Relaxed structures from a DFT study of interstitial O in amorphous In-Ga-Zn oxide (In:Ga:Zn = 2:1:2)

They can include metastable forms and reference structures, such as a clean host or a free molecule. Learned potentials proposed many of the starting structures, and made any amorphous part.

A periodic cell (Ga14In28O92Zn28), relaxed in r2SCAN:
162
Lattice="12.618 0 0 0 12.618 0 0 0 12.618" pbc="T T T"
Zn 5.801 4.319 0.125
O 4.32 10.28 0.065
In 1.648 9.477 0.171
O 2.324 12.203 0.246
Ga 6.858 7.221 0.315
O 4.339 3.199 0.732
In 10.693 8.012 0.708
O 9.505 9.884 0.735
O 7.611 3.699 0.752
In 9.451 4.899 0.773
O 11.33 5.941 0.76
O 2.941 7.908 0.878
O 12.166 12.608 0.932
O 5.605 6.021 1.089
O 12.348 9.359 1.247
Zn 5.307 1.663 1.252
O 1.344 5.173 1.428
O 6.571 8.68 1.361
O 7.145 11.579 1.386
Ga 8.273 0.489 1.492
O 1.763 2.055 1.646
Ga 7.888 9.904 1.673
In 10.926 11.19 1.679
Zn 2.783 3.713 1.797
In 4.31 9.275 1.866
Zn 12.387 1.604 2.069
O 2.292 10.386 2.128
O 6.993 1.564 2.268
Zn 12.272 4.865 2.331
Zn 2.408 6.606 2.329
O 11.323 3.164 2.355
O 4.418 0.477 2.512
In 2.261 12.617 2.478
O 9.674 0.065 2.554
Ga 7.559 3.342 2.686
O 10.25 7.701 2.725
O 8.829 4.921 2.764
Zn 5.942 11.895 2.959
O 3.411 4.94 3.179
Zn 5.328 5.66 3.159
In 0.737 9.453 3.214
O 4.08 7.658 3.314
O 8.502 9.801 3.401
O 5.25 10.156 3.5
O 0.492 0.464 3.562
O 11.511 10.52 3.631
Ga 9.703 6.234 3.66
O 1.186 7.446 3.655
O 6.198 3.95 3.776
Zn 10.476 3.347 4.055
O 11.317 5.413 4.054
Zn 4.432 1.368 4.246
O 8.62 2.588 4.175
Zn 8.889 0.621 4.258
O 6.359 6.838 4.347
Ga 5.463 8.503 4.427
In 10.226 9.003 4.366
O 7.246 12.091 4.529
O 3.086 12.507 4.664
Ga 2.855 4.374 4.839
Zn 2.914 7.505 4.965
Ga 7.814 10.399 4.985
In 12.049 12.092 5.029
O 1.056 4.483 5.147
O 1.267 10.313 5.05
O 9.215 7.119 5.231
O 3.229 2.635 5.275
In 0.082 6.478 5.265
In 7.105 3.234 5.607
O 10.159 0.295 5.652
O 5.679 1.614 5.705
O 6.792 9.1 5.679
Zn 2.062 1.011 5.812
Ga 7.482 6.771 5.796
O 4.133 8.807 5.799
In 3.232 10.731 5.751
O 3.57 5.725 5.891
O 11.578 8.309 5.871
O 10.794 3.326 5.993
O 9.361 10.074 6.014
Zn 6.254 12.454 6.183
O 8.104 4.998 6.358
O 1.563 7.502 6.414
O 0.269 1.131 6.472
In 0.167 3.427 6.694
In 0.609 9.366 6.875
O 4.93 11.239 6.895
Zn 9.949 1.855 6.954
In 10.068 5.138 7.019
Zn 5.109 5.66 7.019
O 11.936 11.141 7.003
In 4.363 2.499 7.207
O 12.147 5.533 7.169
Zn 5.504 9.247 7.174
Zn 9.561 11.647 7.224
O 8.062 2.212 7.336
O 6.406 7.057 7.26
O 5.886 3.942 7.39
O 7.564 12.015 7.543
O 2.989 0.91 7.646
Zn 2.562 6.277 7.553
In 10.229 8.751 7.585
O 2.229 10.407 7.676
Ga 12.268 0.095 7.955
O 2.843 3.715 8.141
O 10.474 0.469 8.371
O 10.121 6.828 8.369
Zn 4.355 12.264 8.411
Ga 7.377 1.022 8.618
O 0.049 2.791 8.641
O 5.491 1.246 8.735
O 9.845 3.917 8.711
In 7.706 4.035 8.685
Ga 12.199 6.584 8.747
O 12.213 8.523 8.663
O 4.221 6.274 8.796
O 9.309 10.024 8.874
O 6.002 9.184 9.015
In 1.866 1.938 9.135
O 1.433 6.382 9.095
Zn 7.481 10.621 9.055
O 0.797 0.015 9.393
In 6.109 7.053 9.389
O 7.727 5.852 9.726
In 2.138 10.79 9.669
O 8.123 12.577 9.941
In 3.489 4.611 9.956
O 7.399 2.495 10.071
Ga 9.899 0.249 10.227
In 11.386 3.448 10.235
O 4.052 11.519 10.162
O 11.672 5.69 10.317
Ga 2.154 7.395 10.439
O 3.064 8.944 10.429
In 9.605 6.28 10.502
Zn 12.053 9.024 10.58
In 5.308 2.21 10.658
O 3.157 2.531 10.66
O 5.393 4.302 10.81
O 11.085 1.47 10.906
In 5.153 9.628 10.913
O 10.639 11.361 10.998
Zn 9.271 9.937 11.072
O 7.258 10.339 11.129
O 10.373 8.252 11.205
O 0.701 10.446 11.16
O 2.763 5.898 11.432
O 0.56 3.596 11.493
O 9.708 4.148 11.484
O 5.676 7.548 11.451
In 12.4 12.451 11.499
O 0.708 7.726 11.605
Zn 8.447 2.649 11.735
Zn 7.206 12.184 11.746
O 1.795 0.482 11.815
O 5.58 0.714 12.076
In 0.473 5.593 12.105
Zn 4.101 12.113 12.107
Zn 1.867 2.414 12.313
O 8.612 0.849 12.377
Zn 4.135 6.697 12.529
O 8.593 6.724 12.605

A periodic cell (Ga14In28O92Zn28), relaxed in HSE06:
162
Lattice="12.618 0 0 0 12.618 0 0 0 12.618" pbc="T T T"
Zn 5.793 4.312 0.148
O 4.386 10.283 0.06
In 1.591 9.439 0.185
O 2.335 12.245 0.24
Ga 6.85 7.223 0.299
In 10.687 8.011 0.707
O 9.516 9.89 0.736
O 4.343 3.196 0.769
O 7.613 3.705 0.767
In 9.426 4.922 0.762
O 11.314 5.943 0.757
O 2.93 7.92 0.861
O 12.135 12.585 0.922
O 5.593 6.033 1.072
Zn 5.306 1.645 1.259
O 6.592 8.674 1.346
O 12.337 9.336 1.264
O 1.341 5.188 1.425
O 7.156 11.577 1.384
Ga 8.274 0.484 1.493
O 1.764 2.051 1.657
Ga 7.892 9.901 1.665
In 10.919 11.182 1.702
Zn 2.78 3.714 1.819
In 4.29 9.28 1.847
Zn 12.396 1.579 2.073
O 2.272 10.384 2.104
O 7.004 1.565 2.269
Zn 12.264 4.855 2.325
Zn 2.4 6.615 2.338
O 11.36 3.143 2.398
O 4.414 0.474 2.535
In 2.271 12.613 2.476
O 9.67 0.054 2.553
Ga 7.57 3.336 2.694
O 10.235 7.701 2.711
O 8.873 4.897 2.763
Zn 5.946 11.881 2.949
O 3.397 4.939 3.207
Zn 5.32 5.651 3.159
In 0.745 9.454 3.221
O 4.053 7.675 3.3
O 8.52 9.813 3.386
O 5.256 10.139 3.457
O 0.498 0.414 3.55
O 11.519 10.505 3.635
Ga 9.713 6.235 3.655
O 1.175 7.454 3.667
O 6.225 3.961 3.785
Zn 10.465 3.36 4.064
O 11.326 5.429 4.059
O 8.617 2.578 4.189
Zn 8.877 0.607 4.25
Zn 4.425 1.363 4.273
O 6.327 6.845 4.344
Ga 5.443 8.51 4.41
In 10.225 8.994 4.355
O 7.238 12.075 4.535
O 3.077 12.504 4.684
Ga 2.852 4.384 4.871
Zn 2.905 7.518 4.97
Ga 7.819 10.385 4.967
In 12.045 12.087 5.022
O 1.283 10.287 5.052
O 1.06 4.488 5.2
O 9.191 7.142 5.193
O 3.242 2.649 5.298
In 0.078 6.477 5.276
O 10.161 0.272 5.634
In 7.117 3.24 5.615
O 5.691 1.622 5.719
O 6.776 9.107 5.654
Zn 2.072 1.033 5.828
Ga 7.473 6.771 5.771
O 4.123 8.83 5.785
In 3.214 10.74 5.781
O 3.573 5.737 5.907
O 11.568 8.306 5.866
O 10.781 3.33 6.013
O 9.358 10.057 5.998
Zn 6.257 12.45 6.188
O 8.119 5.008 6.32
O 1.549 7.503 6.417
O 0.273 1.151 6.477
In 0.137 3.436 6.712
Zn 9.942 1.82 6.917
In 0.599 9.36 6.866
O 4.919 11.246 6.9
Zn 5.117 5.653 7.03
O 11.963 11.148 6.973
In 10.048 5.126 7.051
In 4.385 2.501 7.219
O 12.114 5.542 7.169
O 6.416 7.056 7.247
Zn 5.508 9.258 7.157
Zn 9.562 11.621 7.228
O 8.075 2.223 7.353
O 5.912 3.94 7.394
Zn 2.575 6.305 7.563
In 10.22 8.733 7.566
O 7.563 12.027 7.554
O 2.999 0.927 7.655
O 2.202 10.403 7.687
Ga 12.295 0.083 7.942
O 2.896 3.706 8.17
O 10.504 0.462 8.344
O 10.099 6.835 8.365
Zn 4.354 12.274 8.418
Ga 7.382 1.029 8.625
O 5.497 1.249 8.746
O 0.084 2.839 8.662
In 7.7 4.026 8.713
Ga 12.193 6.585 8.744
O 12.195 8.52 8.651
O 9.829 3.952 8.754
O 4.24 6.271 8.802
O 9.327 10.041 8.825
O 6.003 9.182 9.007
In 1.878 1.946 9.132
O 1.426 6.401 9.087
Zn 7.498 10.62 9.052
O 0.812 0.015 9.386
In 6.12 7.067 9.368
O 7.72 5.856 9.716
In 2.139 10.77 9.675
O 8.157 12.602 9.936
In 3.512 4.611 9.964
O 7.384 2.497 10.084
Ga 9.937 0.239 10.181
O 4.041 11.504 10.155
In 11.391 3.45 10.252
O 11.661 5.697 10.311
Ga 2.146 7.392 10.439
O 3.066 8.932 10.417
In 9.601 6.268 10.487
Zn 12.035 9.03 10.563
In 5.295 2.202 10.662
O 3.146 2.531 10.668
O 5.385 4.275 10.831
O 11.105 1.458 10.881
In 5.157 9.623 10.899
O 10.665 11.35 10.951
Zn 9.276 9.948 11.085
O 7.268 10.357 11.102
O 10.362 8.249 11.211
O 0.712 10.435 11.168
O 2.763 5.899 11.415
O 5.683 7.555 11.428
O 0.53 3.613 11.527
O 9.715 4.143 11.499
In 12.398 12.439 11.503
O 0.698 7.716 11.6
Zn 8.446 2.648 11.744
Zn 7.221 12.203 11.732
O 1.768 0.486 11.845
O 5.575 0.716 12.07
In 0.457 5.599 12.116
Zn 4.103 12.095 12.094
Zn 1.849 2.419 12.318
O 8.614 0.853 12.39
Zn 4.133 6.718 12.505
O 8.577 6.714 12.581

A periodic cell (Ga14In28O92Zn28, charge -1, net moment 1 μB), relaxed in r2SCAN:
162
Lattice="12.618 0 0 0 12.618 0 0 0 12.618" pbc="T T T"
O 4.154 10.295 0.042
Zn 5.829 4.328 0.121
In 1.772 9.546 0.216
Ga 6.846 7.242 0.295
O 2.236 12.012 0.515
O 4.372 3.17 0.672
O 7.629 3.689 0.748
In 9.412 4.946 0.739
In 10.733 8.039 0.746
O 12.072 0.077 0.85
O 11.317 5.945 0.792
O 9.507 9.901 0.753
O 2.979 7.873 0.876
O 5.626 6.031 1.09
Zn 5.319 1.632 1.238
O 12.385 9.408 1.239
O 6.565 8.719 1.325
O 1.336 5.141 1.41
O 7.13 11.599 1.419
Ga 8.27 0.497 1.496
Zn 2.833 3.687 1.722
Ga 7.887 9.93 1.688
In 10.956 11.213 1.672
O 1.73 2.052 1.783
In 4.363 9.259 1.854
Zn 12.316 1.536 2.164
O 7.014 1.591 2.288
Zn 12.274 4.818 2.329
Zn 2.425 6.575 2.303
O 2.365 10.295 2.261
O 11.326 3.128 2.432
O 9.675 0.07 2.554
O 4.442 0.529 2.583
In 2.305 12.586 2.588
Ga 7.588 3.373 2.709
O 8.769 4.988 2.717
O 10.266 7.709 2.745
Zn 5.943 11.925 2.998
O 3.437 4.912 3.116
Zn 5.338 5.685 3.186
In 0.706 9.421 3.217
O 4.146 7.642 3.303
O 8.462 9.784 3.427
O 0.43 0.296 3.482
O 5.288 10.159 3.495
Ga 9.701 6.222 3.645
O 1.198 7.423 3.624
O 11.462 10.474 3.624
O 6.214 3.96 3.808
O 11.299 5.388 4.053
Zn 8.894 0.681 4.248
O 8.663 2.652 4.209
Zn 10.59 3.318 4.185
Zn 4.425 1.42 4.309
O 6.418 6.852 4.356
Ga 5.489 8.504 4.441
In 10.185 8.984 4.405
O 7.251 12.138 4.564
O 3.06 12.526 4.701
Ga 2.886 4.378 4.799
Zn 2.943 7.491 4.935
O 1.225 10.31 5.043
Ga 7.775 10.424 4.997
In 12.049 12.018 5.032
O 1.084 4.511 5.106
In 0.091 6.453 5.229
O 9.227 7.078 5.234
O 3.194 2.638 5.304
O 10.188 0.352 5.615
In 7.082 3.211 5.645
O 3.682 5.762 5.739
O 6.758 9.145 5.713
In 3.217 10.719 5.72
O 5.623 1.652 5.797
Ga 7.512 6.723 5.824
O 4.129 8.819 5.78
Zn 2.063 1.011 5.912
O 11.572 8.263 5.869
O 9.318 10.07 6.045
O 11.012 3.334 6.081
Zn 6.218 12.493 6.218
O 8.138 4.96 6.427
O 1.589 7.444 6.379
O 0.25 0.925 6.451
In 0.616 9.289 6.845
In 0.47 3.568 6.888
O 4.885 11.274 6.9
Zn 10.068 1.941 7.038
In 10.151 5.129 7.014
Zn 5.106 5.697 6.99
O 11.798 10.966 6.979
Zn 9.498 11.762 7.053
O 12.221 5.561 7.203
Zn 5.466 9.293 7.188
O 8.116 2.197 7.32
O 6.438 7.056 7.264
In 4.236 2.586 7.359
O 5.844 3.954 7.442
Zn 2.499 6.095 7.474
O 7.573 11.982 7.529
In 10.27 8.835 7.635
O 2.223 10.354 7.605
O 2.926 0.962 7.723
O 2.59 4.063 7.788
Ga 12.211 12.542 7.892
O 10.453 0.404 8.341
O 10.179 6.845 8.346
Zn 4.345 12.317 8.426
Ga 7.427 1.012 8.603
O 5.57 1.204 8.714
O 0.104 2.682 8.705
O 9.885 3.868 8.676
In 7.735 4.061 8.661
O 12.236 8.573 8.704
O 4.245 6.3 8.75
Ga 12.211 6.633 8.769
O 5.959 9.214 9.024
O 1.439 6.448 9.086
O 9.179 9.771 9.053
Zn 7.473 10.621 9.065
O 0.702 12.345 9.305
In 1.752 1.643 9.418
In 6.122 7.083 9.386
In 2.129 10.659 9.597
O 7.762 5.884 9.698
O 3.487 2.632 9.918
In 3.509 4.678 9.856
O 8.151 12.559 9.937
O 7.457 2.512 10.051
O 3.959 11.54 10.148
Ga 9.941 0.189 10.218
In 11.374 3.44 10.222
O 11.67 5.707 10.316
O 3.114 8.907 10.362
In 9.621 6.346 10.484
Ga 2.163 7.396 10.451
In 5.397 2.256 10.64
Zn 12.076 9.072 10.64
O 5.422 4.37 10.825
O 11.095 1.444 10.874
In 5.128 9.679 10.938
O 10.703 11.306 10.976
Zn 9.262 9.917 11.102
O 0.784 10.43 11.203
O 7.201 10.371 11.168
O 10.426 8.249 11.265
O 1.726 0.92 11.408
O 2.769 5.876 11.408
O 5.669 7.575 11.443
O 0.482 3.66 11.523
O 9.713 4.162 11.469
In 12.508 12.423 11.471
O 0.741 7.746 11.637
Zn 8.488 2.647 11.73
Zn 7.128 12.217 11.733
O 5.457 0.69 12.04
Zn 3.79 12.244 12.024
In 0.453 5.65 12.114
O 8.553 0.846 12.373
Zn 4.151 6.658 12.504
Zn 1.341 2.371 12.574
O 8.578 6.759 12.572

A periodic cell (Ga14In28O92Zn28, charge -1, net moment 1 μB), relaxed in HSE06:
162
Lattice="12.618 0 0 0 12.618 0 0 0 12.618" pbc="T T T"
O 4.178 10.287 0.025
Zn 5.821 4.318 0.149
In 1.719 9.484 0.224
Ga 6.837 7.246 0.28
O 2.294 12.075 0.525
O 4.376 3.171 0.725
In 9.389 4.967 0.736
In 10.711 8.038 0.738
O 12.071 0.04 0.848
O 7.63 3.696 0.766
O 11.299 5.953 0.791
O 9.511 9.905 0.754
O 2.975 7.869 0.863
O 5.618 6.042 1.075
O 12.369 9.376 1.248
Zn 5.326 1.625 1.252
O 6.57 8.725 1.295
O 1.331 5.157 1.41
O 7.139 11.599 1.414
Ga 8.274 0.492 1.494
Ga 7.886 9.928 1.679
In 10.952 11.198 1.681
O 1.721 2.051 1.785
Zn 2.824 3.686 1.751
In 4.343 9.258 1.833
Zn 12.324 1.505 2.174
O 2.336 10.291 2.212
O 7.035 1.592 2.295
Zn 12.264 4.805 2.32
Zn 2.419 6.58 2.315
O 9.675 0.055 2.547
O 11.362 3.106 2.477
O 4.447 0.53 2.609
In 2.315 12.592 2.603
Ga 7.606 3.367 2.724
O 8.813 4.96 2.722
O 10.25 7.707 2.732
Zn 5.948 11.912 2.99
O 3.424 4.912 3.147
Zn 5.331 5.678 3.19
In 0.713 9.425 3.218
O 4.125 7.654 3.292
O 8.469 9.786 3.413
O 5.295 10.14 3.446
O 0.442 0.256 3.482
Ga 9.713 6.222 3.641
O 1.192 7.435 3.635
O 11.468 10.456 3.621
O 6.248 3.97 3.825
O 11.309 5.4 4.06
Zn 8.889 0.661 4.237
O 8.673 2.639 4.232
Zn 10.598 3.333 4.209
Zn 4.423 1.421 4.334
O 6.391 6.86 4.358
Ga 5.469 8.514 4.425
In 10.182 8.975 4.391
O 7.243 12.121 4.568
O 3.053 12.525 4.715
Ga 2.883 4.391 4.833
Zn 2.938 7.501 4.941
O 1.225 10.297 5.046
Ga 7.777 10.41 4.979
In 12.054 11.994 5.03
O 1.089 4.527 5.156
In 0.086 6.461 5.234
O 9.204 7.091 5.202
O 3.199 2.65 5.321
O 10.183 0.303 5.602
In 7.101 3.21 5.658
O 6.733 9.16 5.693
O 5.636 1.663 5.809
O 3.685 5.777 5.755
Ga 7.506 6.718 5.804
O 4.111 8.851 5.761
In 3.187 10.735 5.756
Zn 2.057 1.032 5.919
O 11.562 8.257 5.859
O 9.309 10.043 6.028
O 11.018 3.337 6.12
Zn 6.22 12.492 6.221
O 0.248 0.87 6.447
O 8.149 4.965 6.416
O 1.576 7.445 6.38
In 0.607 9.275 6.84
In 0.472 3.628 6.937
O 4.867 11.288 6.905
Zn 10.081 1.868 6.957
Zn 5.117 5.687 6.998
O 11.794 10.932 6.964
In 10.139 5.113 7.051
Zn 9.499 11.714 7.075
O 12.194 5.584 7.207
Zn 5.457 9.313 7.171
O 8.15 2.214 7.336
O 6.449 7.053 7.252
In 4.243 2.594 7.36
O 5.858 3.946 7.448
Zn 2.514 6.117 7.485
O 7.571 11.998 7.535
In 10.269 8.822 7.617
O 2.192 10.348 7.619
O 2.929 0.986 7.729
O 2.615 4.078 7.798
Ga 12.23 12.489 7.883
O 10.482 0.383 8.318
O 10.161 6.859 8.343
Zn 4.343 12.339 8.431
Ga 7.438 1.028 8.603
O 5.58 1.213 8.714
O 0.128 2.719 8.725
In 7.731 4.065 8.678
O 12.22 8.576 8.699
O 9.865 3.956 8.754
O 4.264 6.289 8.757
Ga 12.201 6.647 8.775
O 5.957 9.21 9.01
O 9.213 9.842 8.995
O 1.428 6.471 9.073
Zn 7.472 10.625 9.055
O 0.715 12.326 9.299
In 1.747 1.636 9.418
In 6.128 7.096 9.364
In 2.135 10.649 9.61
O 7.749 5.893 9.695
O 3.48 2.632 9.925
In 3.53 4.672 9.858
O 8.181 12.59 9.93
O 7.444 2.525 10.056
O 3.959 11.527 10.136
Ga 9.973 0.181 10.177
In 11.374 3.441 10.244
O 11.665 5.723 10.318
O 3.115 8.895 10.345
Ga 2.157 7.39 10.444
In 9.62 6.316 10.467
In 5.39 2.253 10.63
Zn 12.058 9.088 10.632
O 11.105 1.438 10.853
O 5.407 4.346 10.851
In 5.131 9.667 10.922
O 10.728 11.301 10.946
Zn 9.27 9.924 11.066
O 7.2 10.39 11.129
O 0.8 10.426 11.221
O 10.407 8.245 11.258
O 1.679 0.937 11.39
O 2.769 5.873 11.383
O 5.674 7.58 11.419
O 9.719 4.162 11.495
In 12.508 12.42 11.472
O 0.437 3.681 11.565
O 0.738 7.74 11.63
Zn 8.481 2.653 11.737
Zn 7.155 12.236 11.714
O 5.474 0.708 12.034
Zn 3.848 12.208 12.019
In 0.432 5.661 12.127
O 8.559 0.857 12.383
Zn 4.15 6.665 12.477
Zn 1.328 2.371 12.571
O 8.563 6.754 12.559

A periodic cell (Ga14In28O92Zn28, charge -1, net moment 1 μB), relaxed in HSE06:
162
Lattice="12.618 0 0 0 12.618 0 0 0 12.618" pbc="T T T"
O 4.225 10.297 0.032
Zn 5.834 4.326 0.144
In 1.698 9.476 0.199
Ga 6.848 7.25 0.294
O 2.284 12.057 0.514
O 4.402 3.184 0.749
In 10.697 8.033 0.719
O 7.642 3.7 0.778
In 9.411 4.958 0.756
O 11.314 5.961 0.772
O 9.518 9.899 0.753
O 12.079 0.031 0.864
O 2.967 7.88 0.859
O 5.619 6.045 1.074
O 12.368 9.354 1.238
Zn 5.319 1.613 1.253
O 6.576 8.718 1.321
O 1.345 5.162 1.405
O 7.146 11.592 1.407
Ga 8.278 0.489 1.497
Ga 7.894 9.923 1.677
In 10.95 11.191 1.676
O 1.732 2.048 1.772
Zn 2.83 3.687 1.751
In 4.327 9.261 1.834
Zn 12.335 1.523 2.153
O 2.325 10.291 2.196
O 7.024 1.579 2.287
Zn 12.272 4.823 2.304
Zn 2.424 6.583 2.323
O 11.358 3.123 2.439
O 9.677 0.052 2.554
O 4.436 0.512 2.604
In 2.303 12.585 2.595
Ga 7.587 3.355 2.716
O 10.25 7.703 2.722
O 8.848 4.93 2.751
Zn 5.945 11.897 2.978
O 3.411 4.905 3.162
Zn 5.32 5.678 3.186
In 0.722 9.397 3.209
O 4.105 7.65 3.296
O 8.487 9.801 3.407
O 0.447 0.302 3.512
O 5.263 10.143 3.456
O 1.184 7.407 3.648
O 11.493 10.463 3.611
Ga 9.718 6.23 3.653
O 6.238 3.973 3.814
Zn 10.523 3.355 4.137
O 11.319 5.399 4.056
Zn 8.872 0.638 4.243
O 8.642 2.612 4.221
Zn 4.425 1.406 4.323
O 6.387 6.867 4.34
Ga 5.464 8.514 4.419
In 10.201 8.982 4.372
O 7.233 12.107 4.559
O 3.047 12.518 4.723
Ga 2.878 4.372 4.842
Zn 2.933 7.487 4.967
O 1.268 10.248 5.028
Ga 7.8 10.409 4.981
In 12.024 12.027 5.011
O 1.086 4.474 5.209
O 9.201 7.122 5.198
O 3.216 2.638 5.319
In 0.087 6.433 5.258
O 10.153 0.267 5.62
In 7.098 3.236 5.651
O 6.744 9.16 5.681
In 3.206 10.716 5.746
O 5.65 1.662 5.793
O 3.673 5.754 5.775
Ga 7.495 6.737 5.791
O 4.125 8.829 5.772
Zn 2.081 1.025 5.938
O 11.57 8.263 5.855
O 9.338 10.044 6.011
O 10.894 3.316 6.071
Zn 6.223 12.484 6.211
O 8.145 4.988 6.359
O 1.567 7.411 6.401
O 0.242 1.059 6.456
In 0.283 3.445 6.825
In 0.619 9.279 6.83
Zn 9.986 1.825 6.917
O 11.888 11.028 6.914
O 4.871 11.286 6.906
Zn 5.097 5.704 7.043
In 10.095 5.108 7.057
O 12.158 5.521 7.196
Zn 5.474 9.297 7.171
Zn 9.516 11.639 7.184
O 8.11 2.228 7.348
In 4.293 2.593 7.319
O 6.448 7.067 7.252
O 5.896 3.97 7.445
Zn 2.485 6.022 7.488
O 7.558 12.017 7.54
In 10.254 8.77 7.584
O 2.21 10.338 7.62
O 2.942 1.014 7.755
O 2.806 4.045 7.914
Ga 12.24 12.582 7.868
O 10.482 0.415 8.323
O 10.138 6.847 8.343
Zn 4.337 12.341 8.427
Ga 7.411 1.033 8.611
O 5.547 1.249 8.723
O 0.153 2.772 8.737
In 7.702 4.06 8.722
Ga 12.206 6.611 8.747
O 12.209 8.551 8.661
O 9.838 3.964 8.767
O 4.271 6.332 8.801
O 9.292 9.994 8.879
O 5.984 9.224 9.012
O 1.424 6.446 9.062
Zn 7.481 10.634 9.06
O 0.726 12.366 9.272
In 1.769 1.679 9.441
In 6.136 7.107 9.375
In 2.126 10.675 9.605
O 7.753 5.905 9.703
In 3.579 4.65 9.878
O 8.164 12.59 9.931
O 7.441 2.503 10.076
O 3.967 11.528 10.135
Ga 9.953 0.215 10.183
O 3.402 2.628 10.228
In 11.377 3.457 10.246
O 11.665 5.724 10.31
Ga 2.192 7.378 10.405
O 3.107 8.915 10.361
In 9.623 6.298 10.478
Zn 12.08 9.032 10.6
In 5.378 2.239 10.662
O 5.47 4.34 10.835
O 11.09 1.463 10.858
In 5.137 9.671 10.918
Zn 9.287 9.952 11.05
O 10.697 11.342 10.966
O 7.244 10.372 11.124
O 10.39 8.26 11.223
O 0.77 10.421 11.194
O 1.645 0.893 11.4
O 2.789 5.88 11.379
O 5.689 7.594 11.432
O 9.715 4.173 11.502
In 12.482 12.422 11.472
O 0.431 3.68 11.579
O 0.755 7.731 11.594
Zn 8.489 2.653 11.748
Zn 7.164 12.219 11.729
Zn 3.849 12.199 12.026
O 5.485 0.684 12.05
In 0.462 5.662 12.114
O 8.568 0.853 12.386
Zn 1.376 2.37 12.541
Zn 4.154 6.683 12.479
O 8.58 6.755 12.586

A periodic cell (Ga14In28O92Zn28, charge -2), relaxed in r2SCAN:
162
Lattice="12.618 0 0 0 12.618 0 0 0 12.618" pbc="T T T"
Zn 5.865 4.292 0.145
O 4.127 10.302 0.053
Ga 6.831 7.272 0.281
In 1.857 9.661 0.279
O 1.952 11.857 0.423
O 11.848 0.258 0.699
O 4.359 3.18 0.674
In 9.335 4.973 0.714
O 9.515 9.953 0.745
O 7.625 3.683 0.807
O 11.279 5.963 0.798
In 10.733 8.076 0.753
O 2.984 7.876 0.871
O 5.636 6.034 1.072
Zn 5.273 1.601 1.198
O 12.394 9.477 1.215
O 6.561 8.739 1.327
O 1.31 5.126 1.391
O 7.09 11.593 1.442
Ga 8.188 0.523 1.522
O 1.713 2.024 1.728
Zn 2.812 3.669 1.713
Ga 7.892 9.951 1.688
In 10.975 11.303 1.674
In 4.385 9.248 1.868
Zn 12.326 1.554 2.118
O 6.916 1.586 2.344
Zn 12.245 4.828 2.318
Zn 2.406 6.567 2.266
O 11.334 3.128 2.442
O 2.436 10.2 2.423
O 9.614 0.081 2.549
O 4.383 0.483 2.527
In 2.273 12.456 2.455
Ga 7.55 3.379 2.708
O 8.769 5.004 2.723
O 10.273 7.731 2.748
Zn 5.914 11.933 3.008
O 3.418 4.914 3.09
Zn 5.33 5.707 3.175
In 0.674 9.41 3.21
O 0.343 0.133 3.299
O 4.182 7.608 3.3
O 8.434 9.763 3.437
O 5.287 10.16 3.527
Ga 9.7 6.236 3.628
O 1.196 7.416 3.598
O 11.415 10.458 3.606
O 6.203 3.995 3.826
O 11.289 5.398 4.046
O 8.645 2.654 4.193
Zn 10.565 3.322 4.17
Zn 8.89 0.686 4.258
Zn 4.379 1.384 4.262
O 6.458 6.872 4.33
Ga 5.506 8.501 4.448
In 10.165 8.984 4.419
O 7.245 12.145 4.569
O 2.996 12.519 4.629
Ga 2.88 4.369 4.775
Zn 2.961 7.467 4.907
O 1.167 10.331 5.034
Ga 7.76 10.434 5.003
In 12.065 11.985 5
O 1.074 4.519 5.051
In 0.097 6.458 5.195
O 3.174 2.624 5.261
O 9.245 7.051 5.252
O 10.213 0.35 5.594
In 7.067 3.196 5.638
In 3.214 10.714 5.619
O 3.694 5.742 5.718
O 6.758 9.151 5.732
O 5.588 1.648 5.759
Ga 7.51 6.724 5.818
O 11.584 8.257 5.845
O 4.121 8.816 5.764
Zn 2.068 1.007 5.884
O 11.013 3.353 6.059
O 9.307 10.071 6.051
Zn 6.223 12.518 6.232
O 0.262 0.83 6.417
O 8.109 4.96 6.415
O 1.608 7.424 6.353
In 0.633 9.264 6.812
O 4.86 11.29 6.846
In 0.461 3.606 6.856
In 10.132 5.202 6.95
Zn 10.097 1.96 7.039
Zn 5.117 5.674 6.967
O 11.766 10.903 6.999
Zn 9.507 11.788 7.03
O 12.212 5.583 7.173
O 6.416 7.058 7.24
Zn 5.443 9.347 7.179
O 8.137 2.174 7.283
In 4.224 2.578 7.357
O 5.839 3.931 7.432
Zn 2.501 6.068 7.468
O 2.23 10.366 7.526
O 7.592 11.968 7.511
O 2.928 0.936 7.676
O 2.514 4.041 7.702
In 10.314 8.908 7.654
Ga 12.247 12.47 7.888
O 10.511 0.408 8.322
O 10.178 6.903 8.319
Zn 4.339 12.295 8.41
Ga 7.473 1.001 8.602
O 9.867 3.945 8.605
In 7.731 4.085 8.647
O 5.609 1.137 8.691
O 0.055 2.672 8.658
O 4.262 6.259 8.725
Ga 12.228 6.649 8.735
O 12.279 8.573 8.686
O 5.965 9.258 9.009
O 1.453 6.446 9.077
O 9.232 9.824 9.102
Zn 7.505 10.637 9.093
In 1.756 1.687 9.321
O 0.731 12.332 9.315
In 6.106 7.137 9.358
In 2.156 10.58 9.518
O 3.591 2.651 9.699
O 7.739 5.932 9.653
In 3.584 4.678 9.887
O 8.203 12.53 9.928
O 7.484 2.498 9.992
In 11.349 3.545 10.139
O 3.922 11.527 10.132
Ga 10.016 0.19 10.179
O 11.663 5.753 10.276
O 3.181 8.842 10.256
In 9.597 6.392 10.463
Ga 2.176 7.375 10.466
In 5.439 2.213 10.61
Zn 12.123 8.981 10.645
O 10.576 1.763 10.866
O 5.462 4.319 10.85
In 5.116 9.716 10.946
O 10.844 11.393 10.985
Zn 9.348 10.003 11.129
O 0.85 10.298 11.12
O 7.189 10.381 11.179
O 1.796 1.068 11.283
O 10.44 8.274 11.272
O 9.652 4.329 11.406
O 2.8 5.854 11.408
O 5.66 7.596 11.427
Zn 8.788 2.531 11.529
O 0.42 3.681 11.493
O 0.756 7.694 11.643
In 0.184 12.274 11.6
Zn 7.058 12.216 11.732
O 5.32 0.654 12.008
Zn 3.548 12.297 11.991
In 0.403 5.653 12.115
O 8.349 0.883 12.405
Zn 1.305 2.405 12.536
Zn 4.157 6.661 12.511
O 8.566 6.826 12.574
